Relaxed structures from a DFT study of the Σ3 (55-1)/(117)[1-10] asymmetric tilt grain boundary in fcc Ag

They can include metastable forms and reference structures, such as a clean host or a free molecule. Learned potentials proposed many of the starting structures, and made any amorphous part.

One form of the boundary (Ag46), relaxed in r2SCAN:
{"group": "C2/m", "cell": {"a": 20.729, "b": 2.903, "c": 26.832, "beta": 91.45}, "sites": [["Ag", "4i", 0.0105, 0.5, 0.5549], ["Ag", "4i", 0.0151, 0, 0.9251], ["Ag", "4i", 0.0266, 0.5, 0.6775], ["Ag", "4i", 0.0355, 0.5, 0.1635], ["Ag", "4i", 0.0515, 0, 0.7728], ["Ag", "4i", 0.0694, 0.5, 0.01], ["Ag", "4i", 0.0696, 0, 0.3807], ["Ag", "4i", 0.0799, 0, 0.2539], ["Ag", "4i", 0.0966, 0, 0.4907], ["Ag", "4i", 0.0992, 0.5, 0.8619], ["Ag", "4i", 0.1148, 0, 0.5996], ["Ag", "4i", 0.1203, 0, 0.097], ["Ag", "4i", 0.147, 0, 0.7013], ["Ag", "4i", 0.1552, 0, 0.9454], ["Ag", "4i", 0.1572, 0.5, 0.3237], ["Ag", "4i", 0.1696, 0.5, 0.1845], ["Ag", "4i", 0.1818, 0.5, 0.4274], ["Ag", "4i", 0.1853, 0, 0.803], ["Ag", "4i", 0.2046, 0.5, 0.5322], ["Ag", "4i", 0.2062, 0.5, 0.0312], ["Ag", "4i", 0.23, 0.5, 0.6352], ["Ag", "4i", 0.237, 0, 0.261], ["Ag", "4i", 0.2438, 0.5, 0.883]]}
